Relaxed structures from a DFT study of these cases:
- a Ga dangling bond (backed by three As) with added OH near the interface of Al2O3 on In0.5Ga0.5As(110)
- a Ga dangling bond (backed by three As) near the interface of Al2O3 on In0.5Ga0.5As(110)

They can include metastable forms and reference structures, such as a clean host or a free molecule. Learned potentials proposed many of the starting structures, and made any amorphous part.

A periodic cell (Al60As54Ga30H4In24O91), relaxed in HSE06:
263
Lattice="11.849 0 0 0 12.4576 0 0.4713 -0.3127 30.4117" pbc="T T T"
As 7.425 8.198 0.14
As 1.617 8.146 0.189
As 1.458 3.951 0.27
As 1.614 12.304 0.338
As 7.916 4.094 0.468
Ga 9.156 1.839 0.615
Ga 2.838 5.999 0.618
Ga 9.009 6.421 0.599
Ga 8.996 9.99 0.662
As 7.799 12.228 0.827
Ga 2.766 10.199 0.861
Ga 2.675 1.962 0.958
H 8.6 12.236 2.115
In 6.117 8.141 2.417
In 0.174 4.03 2.526
In 6.164 4.066 2.485
As 4.482 6.077 2.493
In 0.291 8.147 2.476
In 0.175 12.261 2.533
As 4.473 2.039 2.617
As 10.456 6.141 2.576
As 4.457 10.172 2.616
As 10.458 10.156 2.628
As 10.485 1.921 2.664
In 5.873 12.328 2.68
As 1.73 4.049 4.641
As 7.672 4.035 4.624
Ga 3.16 6.087 4.622
Ga 9.04 6.126 4.636
As 1.774 8.152 4.627
As 7.625 8.165 4.579
Ga 9.002 10.233 4.647
As 1.754 12.325 4.636
Ga 8.998 1.932 4.666
Ga 3.098 1.979 4.713
Ga 3.106 10.24 4.704
As 7.603 12.318 4.67
As 10.384 1.954 6.721
In 0.126 4.038 6.714
In 6.081 4.035 6.721
As 4.482 6.101 6.705
As 10.383 6.112 6.715
In 0.131 8.182 6.677
In 6.071 8.177 6.698
As 4.487 10.26 6.736
As 10.388 10.267 6.693
In 0.138 12.345 6.704
As 4.471 1.967 6.769
In 6.063 12.347 6.789
Ga 3.077 1.983 8.836
Ga 9.034 1.974 8.817
As 7.662 4.044 8.806
As 1.706 4.052 8.799
Ga 3.079 6.126 8.76
Ga 9.028 6.125 8.807
As 1.711 8.203 8.759
As 7.666 8.2 8.773
Ga 3.084 10.277 8.774
Ga 9.029 10.283 8.774
As 1.717 12.356 8.79
As 7.664 12.36 8.843
As 4.469 6.13 10.801
In 6.06 8.201 10.85
As 4.487 10.288 10.794
As 10.376 10.295 10.837
In 6.043 -0.069 10.914
In 11.981 -0.085 10.883
As 4.443 1.99 10.91
As 10.38 1.99 10.899
In 6.055 4.053 10.885
In 11.985 4.054 10.906
As 10.39 6.133 10.885
In 11.98 8.22 10.858
Ga 8.921 10.334 12.848
As 1.755 -0.107 12.941
Ga 3.119 6.152 12.867
As 1.76 8.234 12.898
As 7.615 8.212 12.949
Ga 3.16 10.303 12.865
As 7.588 -0.035 13.012
Ga 3.114 1.983 13.029
Ga 8.984 2.008 12.975
As 1.766 4.073 12.957
As 7.607 4.087 12.994
Ga 8.995 6.151 12.953
In 11.859 -0.115 14.895
In 11.939 8.31 14.924
As 10.276 10.286 14.855
As 4.58 10.388 14.871
As 10.455 2.041 14.98
In 12.033 4.097 15.036
As 4.392 6.159 14.975
As 10.422 6.165 14.989
In 6.004 8.214 15.04
In 6.009 4.078 15.107
As 4.455 1.998 15.162
In 6.229 -0.005 15.306
Ga 2.617 6.462 16.688
Ga 3.015 10.316 16.731
As 1.633 -0.067 16.932
Ga 8.916 10.286 16.919
Ga 2.802 2.066 17.042
As 7.9 3.849 16.969
Ga 8.985 6.046 16.998
As 1.37 8.493 17.122
As 7.558 8.097 17.17
Ga 9.591 1.784 17.314
As 1.481 4.28 17.305
As 7.803 -0.007 17.429
H 3.971 10.413 17.99
H 7.086 4.011 18.235
O 3.566 6.656 18.339
O 10.303 10.023 18.297
O 10.817 2.841 18.442
O 9.921 5.564 18.833
O 3.381 1.481 18.936
O 10.465 0.52 19.023
Al 11.3 4.473 19.076
O 4.955 4.09 19.162
Al 10.953 11.373 19.22
Al 2.09 0.165 19.31
Al 3.772 5.311 19.427
Al 3.833 7.873 19.581
Al 7.004 8.475 19.623
O 5.135 9.055 19.579
Al 9.702 9.147 19.733
O 8.007 9.909 19.694
O 0.763 11.208 19.733
O 8.728 7.7 19.852
Al 11.167 1.848 19.962
Al 3.998 2.717 20.03
O 6.229 11.62 20.099
O 2.719 4.101 20.195
Al 8.947 6.066 20.225
O 3.174 11.293 20.24
O 1.105 1.374 20.316
O 0.634 5.727 20.348
O 2.253 8.384 20.33
Al 4.833 10.639 20.336
O 5.907 2.323 20.424
Al 6.202 4.039 20.427
O 7.313 5.401 20.54
O 4.493 6.535 20.536
Al 1.856 10.125 20.526
O 10.887 3.631 20.713
O 11.254 8.585 20.661
Al 6.277 0.714 20.827
O 10.038 10.774 20.771
Al 8.045 11.224 20.784
Al 0.736 7.413 20.876
O 8.019 0.548 21.125
Al 1.581 4.642 21.436
O 6.665 7.966 21.39
Al 5.902 6.341 21.628
O 10.687 1.186 21.681
Al 1.843 1.85 21.838
O 3.526 2.254 21.753
O 9.768 5.986 21.838
O 5.388 4.528 21.927
Al 11.171 9.992 21.975
O 5.179 0.478 22.131
O 4.965 10.226 22.096
Al 9.035 1.393 22.232
Al 10.14 4.255 22.188
O 1.179 10.017 22.151
O 7.723 10.493 22.408
O 1.043 3.257 22.49
O 8.737 3.132 22.58
O 2.565 5.476 22.606
Al 6.411 9.265 22.559
O 0.516 7.087 22.669
Al 10.588 7.189 22.992
Al 11.507 0.461 23.078
O 1.45 0.655 23.107
Al 4.783 2.036 23.097
O 5.206 6.604 23.207
O 10.432 8.925 23.191
Al 4.206 5.094 23.344
O 11.045 11.289 23.301
Al 4.724 11.635 23.254
O 8.881 0.437 23.707
O 11.04 4.498 23.659
Al 1.983 9.714 23.706
O 2.849 8.21 23.791
O 6.433 2.01 23.931
Al 1.949 6.623 23.879
Al 7.92 11.387 23.963
Al 7.634 3.296 24.075
O 3.293 10.848 24.133
Al 12.118 3.091 24.232
O 4.306 3.502 24.155
O 6.135 8.761 24.193
O 6.225 11.715 24.205
O 4.073 0.804 24.258
O 11.062 1.612 24.322
Al 4.424 7.573 24.451
O 7.097 4.806 24.594
O 10.024 6.78 24.615
Al 10.731 10.083 24.604
Al 2.356 0.96 24.658
O 3.465 6.046 24.81
O 0.712 9.763 24.906
O 8.88 10.309 24.97
O 1.786 2.525 25.107
Al 9.444 1.258 25.232
Al 11.139 5.423 25.234
Al 5.982 0.682 25.309
O 0.833 6.429 25.32
O 8.79 2.904 25.362
O 11.802 3.875 25.829
Al 4.464 3.475 25.909
Al 6.524 8.548 25.886
Al 3.352 11.129 25.902
O 7.732 0.442 25.964
O 2.133 -0.062 26.058
O 4.827 8.137 26.143
Al 6.901 5.295 26.215
O 7.452 7.018 26.167
Al 9.221 7.067 26.179
O 5.244 1.945 26.436
O 10.79 10.33 26.397
O 4.938 11.609 26.353
O 5.241 4.966 26.635
Al 0.691 9.959 26.746
Al 1.388 3.422 26.751
O 10.155 5.702 26.766
O 2.565 9.79 26.773
Al 8.99 10.117 26.789
O 10.073 1.401 26.875
O 7.125 9.857 26.913
O 3.062 3.941 26.952
Al 1.256 6.775 27.04
Al 9.009 3.08 27.137
O 9.453 8.393 27.295
O 7.715 4.342 27.493
O 2.959 6.993 27.529
O 12.225 8.26 27.525
Al 3.743 8.634 27.473
Al 3.824 5.428 27.599
Al 7.963 0.356 27.72
O 0.946 1.954 27.747
Al 5.768 10.804 27.698
Al 1.825 0.359 27.832
O 0.839 5.228 27.803
O 0.569 11.47 27.937
O 9.093 11.468 27.996
Al 5.017 1.293 28.14
Al 11.108 1.88 28.204
O 6.32 -0.067 28.347
O 3.436 0.676 28.346
O 8.065 2.007 28.26
O 10.397 3.517 28.302
Al 10.99 5.184 28.256
O 4.75 9.627 28.456
Al 10.742 8.227 28.566
Al 10.778 11.472 28.729
Al 7.067 3.329 28.899
O 5.46 2.737 29.045
O 4.33 5.265 29.293
O 10.614 6.568 29.311
H 4.647 4.335 29.388
O 10.647 9.793 29.446
O 10.741 0.711 29.469
